Relaxed structures: amorphous Sb28Si20Te30Se22

A learned potential made each cell by melting and quenching, and DFT then relaxed it at 0 K.

A cell of the glass, with its volume free (28 Sb, 22 Se, 20 Si and 30 Te atoms), relaxed in r2SCAN+rVV10:
100
Lattice="14.8695 0 0 0 14.8695 0 0 0 14.8695" pbc="T T T"
Se 14.004 0.852 0.209
Sb 6.189 11.975 0.185
Si 3.882 3.088 0.326
Sb 8.069 0.663 0.423
Si 12.782 6.731 0.376
Se 10.534 7.264 0.448
Te 6.429 6.049 0.794
Se 14.194 8.422 0.803
Si 12.147 14.632 1.104
Te 10.557 1.792 1.457
Se 2.53 6.441 1.463
Si 4.416 1.162 1.626
Sb 8.478 12.939 1.609
Si 4.28 5.015 1.662
Se 12.804 5.155 2.083
Te 7.85 9.351 2.322
Sb 12.545 9.995 2.308
Si 10.888 6.345 2.508
Te 6.698 1.854 2.622
Sb 5.082 8.984 2.713
Te 0.278 12.675 2.711
Te 4.161 11.696 2.767
Te 8.918 4.914 3.11
Si 12.968 13.857 3.154
Te 3.052 0.423 3.556
Se 4.866 4.723 3.901
Te 1.741 9.162 3.962
Te 11.263 8.216 4.13
Sb 10.527 1.168 4.283
Te 13.336 1.2 4.348
Se 1.043 5.154 4.282
Sb 6.472 12.483 4.306
Te 11.417 12.357 4.376
Sb 14.17 10.738 4.541
Sb 5.632 0.241 5.148
Si 3.051 4.918 5.289
Sb 8.033 9.755 5.25
Sb 10.275 3.889 5.362
Si 1.229 7.203 5.376
Se 5.587 8.845 5.353
Te 8.461 14.162 6.315
Se 14.095 7.284 6.448
Te 9.002 7.16 6.461
Sb 4.723 11.354 6.472
Te 3.156 2.76 6.614
Te 7.889 3.089 6.642
Se 3.045 6.708 6.717
Sb 6.675 5.658 7.017
Te 13.887 3.776 7.251
Te 4.482 14.117 7.739
Se 11.94 0.334 7.863
Te 11.949 9.759 7.882
Te 1.553 10.289 7.911
Si 14.33 8.858 8.089
Te 6.786 10.536 8.189
Si 1.289 3.271 8.288
Si 13.43 1.815 8.74
Sb 7.142 13.637 8.721
Te 0.898 0.839 8.972
Sb 9.309 7.903 9.305
Sb 4.642 3.824 9.387
Te 11.471 6.021 9.356
Sb 9.078 3.527 9.795
Se 13.835 12.417 9.759
Si 12.137 13.934 9.76
Sb 7.212 5.738 9.85
Se 10.3 12.576 9.972
Sb 2.057 4.93 10.139
Se 14.727 7.88 10.131
Si 12.016 11.03 10.08
Si 1.676 9.304 10.27
Te 7.393 1.334 10.375
Se 3.702 8.177 10.482
Se 12.688 2.622 10.769
Sb 4.235 12.166 11.235
Sb 4.243 1.697 11.276
Si 12.541 0.489 11.593
Sb 1.517 2.614 11.886
Si 11.14 5.991 11.872
Se 7.002 9.584 11.899
Si 4.722 9.72 11.898
Se 0.905 10.382 12.106
Se 10.1 8.039 12.169
Sb 7.001 12.23 12.208
Sb 12.113 9.751 12.426
Se 1.437 14.347 12.384
Te 9.416 4.317 12.598
Te 10.329 0.22 12.788
Te 13.407 5.759 12.99
Sb 5.417 5.952 13.065
Si 14.189 14.553 13.107
Sb 5.712 3.088 13.334
Sb 2.428 12.083 13.488
Se 13.411 12.444 13.517
Sb 2.636 6.628 13.736
Te 10.068 11.149 14.183
Si 11.373 13.257 14.228
Se 1.793 3.579 14.344
Te 3.938 9.203 14.27
Te 4.853 14.468 14.513

A cell of the glass, with its volume free (28 Sb, 22 Se, 20 Si and 30 Te atoms), relaxed in r2SCAN+rVV10:
100
Lattice="14.8485 0 0 0 14.8485 0 0 0 14.8485" pbc="T T T"
Se 6.21 12.58 0.017
Te 1.706 6.067 0.312
Se 6.919 1.305 0.506
Si 4.471 11.178 0.564
Te 12.552 7.083 0.879
Te 9.131 9.567 0.95
Te 14.355 3.01 1.589
Se 5.558 4.615 1.58
Te 4.976 8.936 1.612
Te 2.546 12.382 1.639
Sb 9.313 13.6 1.743
Si 6.778 14.147 1.665
Si 5.701 2.403 2.125
Te 3.572 1.082 2.445
Sb 9.868 6.373 2.516
Sb 0.092 5.673 2.607
Si 7.219 9.282 2.624
Sb 12.788 11.568 2.633
Si 10.566 10.253 2.952
Te 1.034 8.757 3.341
Sb 10.03 0.937 3.431
Te 12.803 0.613 3.711
Si 9.104 11.864 3.765
Se 6.957 11.149 3.951
Se 6.702 2.1 4.142
Te 7.629 7.277 4.082
Si 13.634 9.579 4.142
Sb 5.637 14.534 4.078
Te 11.32 8.21 4.347
Sb 2.467 4.874 4.502
Sb 9.846 4.197 4.566
Te 12.573 4.763 4.928
Te 4.155 7.039 5.14
Te 0.914 13.894 5.06
Sb 12.494 13.06 5.162
Sb 1.009 1.851 5.331
Sb 9.577 13.723 5.477
Te 3.518 11.235 5.953
Sb 1.964 8.708 6.078
Te 13.806 10.031 6.534
Sb 3.537 1.416 6.577
Te 0.695 5.666 6.63
Te 8.703 5.282 6.958
Te 10.867 1.76 7.227
Se 6.601 12.797 7.409
Se 7.11 1.521 7.486
Se 6.201 8.916 7.536
Sb 4.434 3.956 7.681
Sb 12.499 3.982 7.65
Te 9.812 10.011 7.762
Si 5.207 10.979 7.806
Sb 1.041 12.992 7.762
Sb 0.057 2.392 7.993
Si 8.833 2.98 7.998
Si 2.362 5.386 8.561
Te 13.725 14.752 8.554
Sb 3.22 14.517 8.857
Si 7.799 9.349 9.14
Te 3.007 7.765 9.264
Se 9.704 13.618 9.434
Si 7.476 13.068 9.536
Se 12.694 11.779 9.559
Si 6.728 1.81 9.72
Si 10.423 11.448 9.72
Se 6.495 5.964 9.896
Se 4.401 11.157 9.884
Se 4.775 2.951 10.116
Se 10.272 6.378 10.074
Se 8.656 2.926 10.279
Si 8.247 7.382 10.385
Te 13.488 8.067 10.521
Te 1.02 4.709 10.613
Se 6.479 14.684 10.843
Sb 1.861 1.067 11.022
Sb 6.914 10.973 10.997
Se 0.932 11.168 10.97
Si 13.572 10.544 11.241
Sb 1.321 7.412 11.523
Se 9.74 10.578 11.643
Sb 14.315 14.437 11.77
Te 12.571 1.825 11.982
Si 6.429 5.783 12.157
Sb 11.24 7.408 12.298
Se 7.885 7.51 12.682
Sb 3.711 0.05 12.994
Se 6.842 3.705 13.019
Se 4.434 6.185 13.196
Te 3.789 10.211 13.177
Si 1.541 11.317 13.22
Te 12.635 11.036 13.501
Sb 12.443 5.156 13.73
Sb 0.594 3.708 13.942
Te 9.957 14.044 13.865
Si 4.936 4.176 14.225
Si 1.887 13.433 14.228
Te 0.029 9.704 14.453
Se 14.825 14.609 14.504
Sb 11.762 1.293 14.639
Sb 3.068 2.36 14.594
Te 10.18 3.677 14.576

A cell of the glass, with its volume free (28 Sb, 22 Se, 20 Si and 30 Te atoms), relaxed in r2SCAN+rVV10:
100
Lattice="14.8653 0 0 0 14.8653 0 0 0 14.8653" pbc="T T T"
Te 8.337 11.016 0.196
Te 9.579 6.008 0.795
Sb 13.625 9.721 0.993
Sb 2.764 14.043 0.985
Si 11.382 12.759 1.233
Sb 5.603 13.476 1.361
Te 5.139 4.568 1.491
Sb 1.698 6.413 1.492
Sb 8.857 3.38 1.693
Te 9.417 14.232 1.921
Te 11.684 2.962 2.129
Se 11.277 10.696 2.079
Te 13.309 14.117 2.305
Te 3.66 9.718 2.501
Te 13.892 6.154 2.599
Sb 5.978 8.052 2.676
Sb 7.789 10.282 2.875
Si 11.331 0.638 2.986
Te 1.606 12.429 3.055
Te 1.19 2.363 3.313
Sb 5.341 11.722 3.582
Sb 5.687 3.005 4.024
Te 7.592 5.241 4.254
Se 10.332 7.88 4.467
Te 14.037 9.892 4.504
Sb 13.663 3.533 4.798
Te 3.036 6.147 4.789
Si 13.972 7.416 4.8
Sb 0.863 14.574 4.863
Si 11.297 0.503 5.328
Sb 3.084 3.272 5.368
Sb 1.796 10.264 5.508
Sb 6.173 7.736 5.586
Te 11.034 12.852 5.723
Te 3.606 0.051 5.763
Se 9.528 1.875 5.901
Si 0.899 6.493 6.026
Si 11.929 7.307 6.002
Sb 8.692 9.175 6.087
Se 13.217 1.303 6.299
Se 7.287 13.816 6.635
Te 11.546 4.963 6.843
Se 0.216 4.545 6.949
Sb 8.679 4.917 6.957
Te 0.35 12.299 6.952
Te 4.985 10.04 7.066
Te 5.823 2.963 7.153
Si 9.335 13.157 7.561
Se 12.102 8.803 7.736
Te 1.181 8.333 7.845
Si 6.889 0.828 7.95
Si 9.11 1.502 8.172
Sb 8.247 7.442 8.333
Si 3.237 14.812 8.281
Si 3.657 8.544 8.606
Se 1.794 1.693 8.761
Sb 2.534 12.336 8.792
Se 9.028 11.31 8.854
Se 10.35 14.682 8.966
Se 4.72 6.623 9.275
Si 5.272 0.123 9.481
Sb 10.854 7.333 9.568
Te 13.67 13.922 9.608
Se 13.33 3.048 9.811
Te 9.279 3.389 9.852
Te 5.431 12.576 10.215
Se 3.215 9.42 10.694
Si 2.371 2.169 10.938
Si 13.598 1.112 11.027
Si 11.482 3.09 11.141
Se 2.264 4.456 11.102
Sb 10.205 12.164 11.061
Si 4.91 7.943 11.171
Sb 0.961 12.972 11.172
Si 4.646 1.484 11.301
Se 6.726 9.336 11.269
Se 5.803 3.45 11.469
Te 14.489 10.434 11.569
Se 8.362 5.999 11.772
Sb 10.564 9.337 11.824
Se 11.667 1.124 12.278
Te 8.431 14.029 12.395
Te 0.701 1.257 12.648
Si 4.024 4.405 12.592
Se 11.71 4.804 12.628
Si 6.087 13.219 12.569
Sb 14.261 6.96 12.858
Se 4.885 0.256 13.232
Sb 8.205 8.301 13.183
Si 9.517 4.879 13.38
Te 4.704 6.723 13.365
Se 11.658 12.883 13.837
Te 8.64 2.584 13.86
Sb 14.142 11.897 13.945
Te 2.532 11.995 14.021
Sb 12.06 8.054 14.147
Sb 5.522 11.318 14.307
Te 1.206 8.462 14.364
Sb 3.32 3.093 14.804
Se 1.072 4.489 14.758

A cell of the glass, with its volume free (28 Sb, 22 Se, 20 Si and 30 Te atoms), relaxed in r2SCAN+rVV10:
100
Lattice="15.0304 0 0 0 15.0304 0 0 0 15.0304" pbc="T T T"
Se 7.875 0.602 0.165
Te 11.843 7.301 0.593
Sb 0.435 13.024 0.602
Te 3.204 11.976 0.787
Te 13.941 10.629 0.885
Te 12.752 14.712 1.017
Se 0.561 6.476 1.312
Se 5.778 3.51 1.36
Te 7.157 12.198 1.537
Te 4.298 7.623 1.559
Te 13.014 3.433 1.718
Sb 9.924 12.993 1.825
Te 7.794 6.533 1.946
Si 13.491 6.004 1.982
Sb 9.482 0.774 2.202
Sb 0.589 2.429 2.298
Si 10.144 7.32 2.506
Sb 5.683 14.329 2.685
Sb 7.136 9.221 2.89
Se 9.834 9.478 3.112
Se 0.787 13.77 3.129
Sb 1.618 4.986 3.179
Sb 3.75 10.757 3.229
Si 13.535 14.145 3.301
Te 10.778 5.622 4.286
Si 13.233 6.26 4.291
Sb 1.017 10.598 4.258
Sb 7.692 0.359 4.413
Sb 12.64 11.965 4.414
Te 9.914 13.147 4.679
Te 13.408 1.083 4.909
Te 4.424 2.345 4.894
Se 14.7 4.635 4.942
Te 4.392 13.021 4.86
Se 4.897 6.372 5.013
Te 1.317 7.984 5.373
Sb 10.725 1.309 5.917
Sb 13.606 8.334 5.867
Te 6.855 9.574 5.906
Si 4.693 4.447 6.255
Si 6.385 7.23 6.547
Sb 1.371 14.096 6.494
Se 8.154 5.752 6.659
Sb 13.449 13.398 6.721
Sb 1.798 11.3 6.947
Sb 3.853 0.937 7.265
Te 11.476 3.718 7.33
Se 2.788 4.944 7.417
Si 6.657 4.294 7.595
Se 7.795 2.346 7.713
Se 0.285 2.509 7.653
Te 7.258 13.681 7.708
Sb 10.904 14.368 7.986
Te 13.634 6.645 8.178
Te 14.277 11.039 8.198
Si 2.454 2.875 8.316
Sb 5.56 11.61 8.64
Si 5.896 7.169 8.873
Sb 6.132 0.82 9.111
Se 1.297 14.263 9.175
Si 14.877 0.966 9.282
Se 3.994 8.319 9.366
Si 12.571 0.604 9.512
Si 11.849 2.822 9.638
Se 6.029 5.018 9.695
Te 9.85 11.115 9.706
Se 7.791 8.064 9.819
Sb 0.133 8.386 9.818
Si 7.451 10.309 10.035
Te 13.728 4.239 10.729
Te 4.479 13.241 10.731
Te 2.773 2.888 10.833
Te 9.82 3.253 11.035
Si 0.356 2.29 11.139
Sb 12.916 12.047 11.285
Si 3.661 7.754 11.597
Se 12.307 14.75 11.595
Te 1.417 6.614 11.689
Te 13.163 8.895 11.793
Se 8.524 14.213 11.891
Si 9.474 12.111 12.031
Te 0.554 12.11 12.297
Sb 7.309 10.8 12.632
Se 5.158 6.44 12.73
Sb 6.242 13.46 12.938
Se 6.049 2.677 12.991
Te 3.874 9.854 13.002
Se 11.278 11.851 13.392
Sb 14.74 1.371 13.478
Sb 10.818 2.258 13.473
Sb 0.275 9.617 13.641
Sb 13.262 3.841 13.772
Se 2.755 4.305 14.337
Si 5.163 8.107 14.368
Si 4.465 2.842 14.639
Te 7.688 8.719 14.622
Si 1.57 2.404 14.932
Si 7.356 2.777 14.898
Te 9.364 4.25 14.93
Se 3.332 0.896 15.007

A cell of the glass, with its volume free (28 Sb, 22 Se, 20 Si and 30 Te atoms), relaxed in r2SCAN+rVV10:
100
Lattice="15.0446 0 0 0 15.0446 0 0 0 15.0446" pbc="T T T"
Sb 10.28 3.5 0.117
Sb 4.968 9.538 0.204
Si 14.296 13.964 0.219
Te 3.92 6.852 0.274
Sb 9.642 9.895 0.348
Te 1.487 4.108 0.399
Si 1.554 7.709 0.469
Sb 4.927 0.997 0.571
Te 1.87 10.208 0.817
Sb 5.851 3.692 1.048
Si 1.431 14.259 1.05
Te 9.177 1.009 1.454
Sb 12.921 6.502 1.901
Se 10.892 12.42 1.857
Sb 13.875 2.047 2.136
Te 9.455 5.219 2.071
Si 13.125 13.14 2.106
Sb 1.683 1.381 2.331
Te 0.505 7.216 2.681
Sb 6.412 10.35 2.676
Se 13.904 11.105 2.949
Sb 7.682 2.845 3.112
Sb 6.173 7.535 3.17
Se 1.508 13.9 3.283
Te 4.312 4.213 3.432
Si 11.704 11.117 3.583
Se 10.709 9.057 3.714
Te 12.845 15.03 3.738
Te 6.038 0.442 4.023
Te 4.249 11.418 4.116
Se 3.968 7.54 4.509
Si 4.719 2.302 5.017
Se 14.332 3.326 5.33
Te 8.008 7.138 5.391
Se 11.385 12.188 5.555
Si 9.466 9.203 5.688
Si 4.241 9.451 5.706
Se 2.557 1.911 5.77
Sb 0.939 5.315 5.825
Te 14.237 7.571 5.885
Te 7.876 11.134 5.933
Se 11.06 5.228 6.089
Se 11.43 1.7 6.482
Si 12.571 3.663 6.734
Sb 13.522 11.181 6.782
Se 2.917 13.514 6.789
Te 7.94 3.83 7.022
Te 8.487 14.693 6.955
Si 5.55 2.991 7.084
Si 12.16 6.947 7.13
Se 2.383 9.308 7.087
Sb 6.286 9.29 7.368
Si 3.144 0.609 7.57
Si 9.41 1.853 7.59
Si 10.772 8.741 7.644
Te 13.968 13.828 7.643
Te 4.445 5.163 7.764
Se 5.179 1.174 8.45
Sb 1.848 4.197 8.352
Si 1.281 13.556 8.367
Se 5.144 11.409 8.514
Se 13.474 3.973 8.845
Sb 10.052 13.16 8.805
Si 3.188 10.376 8.967
Sb 12.156 10.307 9.117
Si 12.82 6.17 9.217
Te 9.098 7.549 9.201
Se 1.661 0.57 9.31
Se 1.446 11.718 9.737
Se 9.774 2.241 9.794
Te 14.531 7.77 10.104
Sb 11.486 0.308 10.211
Te 7.814 12.917 10.529
Sb 1.618 5.938 10.615
Sb 10.695 5.789 10.688
Te 5.523 7.383 10.684
Sb 3.295 8.995 11.251
Se 0.199 4.025 11.7
Sb 7.211 9.425 11.703
Te 4.109 3.72 12.143
Te 4.966 11.117 12.156
Sb 7.835 1.206 12.371
Si 9.102 12.912 12.695
Sb 4.247 0.889 12.751
Te 10.46 10.786 12.836
Sb 10.446 0.1 12.904
Se 1.666 0.959 13.085
Si 1.84 3.225 13.077
Te 14.16 12.554 13.203
Sb 1.704 11.398 13.311
Te 8.039 3.787 13.468
Te 11.065 6.53 13.466
Se 0.227 7.335 13.69
Te 7.494 8.153 14.356
Sb 13.958 5.19 14.509
Te 7.432 12.865 14.62
Te 3.338 13.271 14.736
Si 7.315 0.363 14.796
Se 13.383 0.968 14.839
Sb 12.325 8.622 14.974

A cell of the glass, with its volume free (28 Sb, 22 Se, 20 Si and 30 Te atoms), relaxed in r2SCAN+rVV10:
100
Lattice="14.946 0 0 0 14.946 0 0 0 14.946" pbc="T T T"
Te 14.387 7.696 0.02
Te 1.51 4.208 0.559
Sb 9.319 1.365 0.769
Sb 4.004 5.508 1.133
Sb 9.185 10.128 1.199
Sb 12.037 10.524 1.186
Si 3.133 12.395 1.251
Te 6.143 0.695 1.426
Sb 5.596 11.44 1.356
Te 0.972 10.964 1.468
Se 0.075 0.952 1.641
Si 12.956 1.982 1.644
Te 3.63 8.289 1.877
Te 13.515 4.367 2.256
Sb 9.227 12.713 2.467
Sb 13.805 13.647 2.472
Se 2.9 14.173 2.716
Sb 7.541 6.46 3.056
Te 11.634 7.35 3.092
Te 11.657 0.48 3.237
Sb 10.84 4.49 3.153
Sb 6.466 13.423 3.226
Se 4.523 4.303 3.51
Si 5.331 7.793 3.637
Sb 9.222 8.715 3.728
Se 2.432 10.853 4.687
Si 2.259 13.131 4.669
Te 6.27 9.791 4.85
Si 4.313 6.12 4.887
Te 14.251 9.26 4.868
Te 14.848 13.893 5.184
Te 11.597 11.76 5.447
Se 1.089 2.73 5.515
Si 7.492 5.572 5.533
Se 4.506 1.013 5.596
Se 8.014 3.312 5.608
Te 11.934 3.753 5.605
Te 1.948 6.628 5.601
Sb 12.374 7.507 5.937
Si 3.623 13.998 6.374
Sb 9.54 13.636 6.5
Sb 4.164 10.34 6.611
Sb 10.311 9.589 6.726
Si 2.748 1.834 6.818
Si 9.79 4.145 6.804
Se 5.624 6.007 6.754
Si 1.592 4.48 6.901
Se 9.192 6.37 6.858
Se 5.351 12.621 6.891
Sb 0.234 9.865 7.481
Te 11.553 0.367 7.612
Sb 13.431 12.156 7.913
Se 3.403 3.65 8.007
Se 14.695 4.64 8.232
Te 2.169 14.802 8.279
Te 7.485 0.747 8.421
Sb 8.746 11.996 8.691
Se 10.012 3.709 9.038
Si 9.832 1.425 9.099
Te 13.613 8.142 9.117
Te 11.237 10.796 9.303
Se 2.52 7.041 9.568
Si 0.353 6.308 9.717
Se 5.55 9.383 10.144
Se 5.044 13.268 10.444
Te 0.248 12.068 10.503
Te 14.252 1.214 10.616
Te 9.234 8.009 10.619
Te 5.647 5.22 10.733
Sb 7.648 14.099 10.797
Sb 12.927 13.772 11.126
Si 3.27 5.727 11.338
Se 2 3.81 11.442
Si 5.392 11.314 11.424
Te 10.303 0.781 11.474
Si 7.222 8.995 11.671
Si 0.188 5.218 11.833
Sb 9.348 5.469 12.045
Te 6.24 1.317 12.365
Se 13.125 4.405 12.366
Se 7.482 11.159 12.445
Sb 14.71 10.006 12.536
Te 2.69 0.078 12.82
Si 6.886 5.811 12.869
Te 3.475 10.699 12.941
Sb 12.424 7.018 12.983
Sb 8.517 2.599 13.213
Se 3.095 6.992 13.281
Te 11.933 10.323 13.277
Sb 0.115 1.135 13.429
Se 6.531 7.943 13.586
Si 1.036 6.071 13.845
Si 2.513 12.842 13.959
Sb 13.381 13.807 14.039
Si 0.336 12.012 14.131
Sb 6.279 13.648 14.371
Te 10.262 6.258 14.598
Se 11.762 2.043 14.658
Sb 9.202 13.607 14.685
Te 6.692 4.309 14.841
